Relaxed crystal structures

MnInAlTe4 (I-4), relaxed in r2SCAN:
{"group": "I-4", "cell": {"a": 6.298, "c": 12.023}, "sites": [["Mn", "2a", 0, 0, 0], ["In", "2b", 0, 0, 0.5], ["Al", "2c", 0, 0.5, 0.25], ["Te", "8g", 0.2404, 0.25, 0.8616]]}

K2NiMnTe3 (Cm), relaxed in r2SCAN:
{"group": "Cm", "cell": {"a": 14.09, "b": 4.294, "c": 8.863, "beta": 123.77}, "sites": [["Mn", "2a", 0.956, 0, 0.06], ["Ni", "2a", 0.0548, 0.5, 0.9506], ["Te", "2a", 0.0737, 0.5, 0.2677], ["Te", "2a", 0.9539, 0, 0.7513], ["Te", "2a", 0.2482, 0.5, -0.0043], ["K", "2a", 0.3247, 0, 0.3465], ["K", "2a", 0.6972, 0.5, 0.659]]}

K2CoFeTe3 (Cm), relaxed in r2SCAN:
{"group": "Cm", "cell": {"a": 13.639, "b": 4.223, "c": 8.735, "beta": 121.13}, "sites": [["Fe", "2a", 0.955, 0, 0.056], ["Co", "2a", 0.0485, 0.5, 0.9583], ["Te", "2a", 0.066, 0.5, 0.2721], ["Te", "2a", 0.9437, 0, 0.7496], ["Te", "2a", 0.2536, 0.5, 0.0104], ["K", "2a", 0.321, 0, 0.3557], ["K", "2a", 0.6916, 0.5, 0.6673]]}

MgFeInTe4 (P3m1), relaxed in r2SCAN:
{"group": "P3m1", "cell": {"a": 4.332, "c": 14.202}, "sites": [["Mg", "1a", 0, 0, 0], ["Te", "1b", "1/3", "2/3", 0.1124], ["Fe", "1b", "1/3", "2/3", 0.2886], ["Te", "1c", "2/3", "1/3", 0.3502], ["Te", "1c", "2/3", "1/3", 0.8967], ["In", "1c", "2/3", "1/3", 0.705], ["Te", "1b", "1/3", "2/3", 0.6099]]}

CaFeAlTe4 (P3m1), relaxed in PBE:
{"group": "P3m1", "cell": {"a": 4.3, "c": 14.895}, "sites": [["Ca", "1a", 0, 0, 0], ["Te", "1b", "1/3", "2/3", 0.1284], ["Fe", "1b", "1/3", "2/3", 0.296], ["Te", "1c", "2/3", "1/3", 0.3509], ["Te", "1c", "2/3", "1/3", 0.8784], ["Al", "1c", "2/3", "1/3", 0.7083], ["Te", "1b", "1/3", "2/3", 0.6301]]}

CaYFeTe4 (Pmm2), relaxed in r2SCAN:
{"group": "Pmm2", "cell": {"a": 4.359, "b": 4.385, "c": 12.292}, "sites": [["Fe", "1a", 0, 0, 0], ["Te", "1c", 0.5, 0, 0.1109], ["Ca", "1c", 0.5, 0, 0.367], ["Te", "1b", 0, 0.5, 0.3911], ["Y", "1b", 0, 0.5, 0.6391], ["Te", "1c", 0.5, 0, 0.6384], ["Te", "1b", 0, 0.5, 0.8861]]}

MgFeGaTe4 (Pm), relaxed in r2SCAN:
{"group": "Pm", "cell": {"a": 7.625, "b": 4.21, "c": 7.724, "beta": 112.78}, "sites": [["Fe", "1b", 0.5, 0.5, 0], ["Ga", "1b", 0.0446, 0.5, 0.5254], ["Mg", "1a", 0.5171, 0, 0.524], ["Te", "1b", 0.1405, 0.5, 0.8837], ["Te", "1b", 0.6558, 0.5, 0.3768], ["Te", "1a", 0.6437, 0, 0.9102], ["Te", "1a", 0.1217, 0, 0.3557]]}

MnAl2Te4 (Amm2), relaxed in r2SCAN:
{"group": "Amm2", "cell": {"a": 4.19, "b": 8.44, "c": 12.697}, "sites": [["Mn", "2a", 0, 0, 0], ["Al", "4e", 0.5, 0.226, 0.2428], ["Te", "2b", 0.5, 0, 0.3767], ["Te", "2b", 0.5, 0, 0.8599], ["Te", "4d", 0, 0.2316, 0.617]]}

BaFeAlTe4 (Imm2), relaxed in r2SCAN:
{"group": "Imm2", "cell": {"a": 4.2, "b": 4.249, "c": 26.48}, "sites": [["Fe", "2a", 0, 0, 0], ["Te", "2b", 0, 0.5, 0.5606], ["Ba", "2b", 0, 0.5, 0.1329], ["Te", "2b", 0, 0.5, 0.7112], ["Al", "2a", 0, 0, 0.2777], ["Te", "2b", 0, 0.5, 0.3331], ["Te", "2b", 0, 0.5, 0.9492]]}

KFeHfTe4 (Cm), relaxed in r2SCAN:
{"group": "Cm", "cell": {"a": 15.071, "b": 4.123, "c": 10.052, "beta": 130.28}, "sites": [["Hf", "2a", 0, 0, 0], ["Fe", "2a", 0.1838, 0.5, 0.9597], ["K", "2a", 0.5086, 0.5, 0.4844], ["Te", "2a", 0.9583, 0.5, 0.7495], ["Te", "2a", 0.0492, 0.5, 0.2298], ["Te", "2a", 0.2485, 0, 0.1589], ["Te", "2a", 0.754, 0, 0.7896]]}

CsFeHfTe4 (Cm), relaxed in r2SCAN:
{"group": "Cm", "cell": {"a": 15.113, "b": 4.162, "c": 10.596, "beta": 127.69}, "sites": [["Hf", "2a", 0, 0, 0], ["Fe", "2a", 0.1856, 0.5, 0.9592], ["Cs", "2a", 0.5038, 0.5, 0.484], ["Te", "2a", 0.9685, 0.5, 0.7727], ["Te", "2a", 0.0418, 0.5, 0.2099], ["Te", "2a", 0.2405, 0, 0.1386], ["Te", "2a", 0.7626, 0, 0.8039]]}
